Relaxed point defects in MnMg9O10 (Cmmm)

Each is one defect in a periodic cell, named by the atoms that it adds and removes. Nearby atoms may have rearranged, and its site needn't be the most stable one. Unless it was free, the lattice is the bulk crystal's, which may come from another functional.

One interstitial H atom (HMg18Mn2O20, net moment 1 μB), relaxed in r2SCAN+U with the lattice free:
41
Lattice="-10.6873 -2.1399 0.0179 10.7041 6.3717 -4.2497 10.6873 -2.104 -4.2617" pbc="T T T"
Mg 6.414 -0.025 -6.378
O 8.544 -0.031 -6.375
O 6.41 2.094 -6.379
Mg 8.504 2.1 -6.366
Mg 12.904 2.133 -6.39
O 14.991 2.121 -6.399
Mg 10.663 4.215 -6.377
O 12.835 4.224 -6.386
Mg 15.001 4.242 -6.405
O 10.569 2.15 -6.321
Mg 2.177 -2.142 -4.267
O 4.304 -2.122 -4.266
Mg 6.395 -2.134 -4.268
O 8.469 -2.141 -4.265
O 10.692 -0.054 -4.26
O 2.223 -0.021 -4.264
Mg 4.317 -0.024 -4.263
O 6.406 -0.022 -4.27
Mg 8.513 -0.028 -4.26
Mg 2.215 2.088 -4.277
O 4.301 2.096 -4.265
Mg 6.397 2.092 -4.257
Mg 4.347 4.229 -4.269
O 6.415 4.218 -4.257
Mg 8.505 4.204 -4.262
O 10.571 4.159 -4.312
O 2.353 4.291 -4.333
Mn -0.012 -0.066 -4.218
O 8.45 2.084 -4.245
Mn 0.007 4.127 -4.168
H 1.024 3.33 -3.369
O 4.309 -0.018 -2.163
Mg -4.282 -2.153 -2.136
O -2.18 -2.145 -2.139
O -4.292 -0.034 -2.121
Mg -2.177 -0.042 -2.117
O 0.005 -0.042 -2.091
Mg 2.178 -0.017 -2.143
Mg -0.026 2.063 -2.104
O 2.161 2.101 -2.141
Mg 4.3 2.102 -2.14
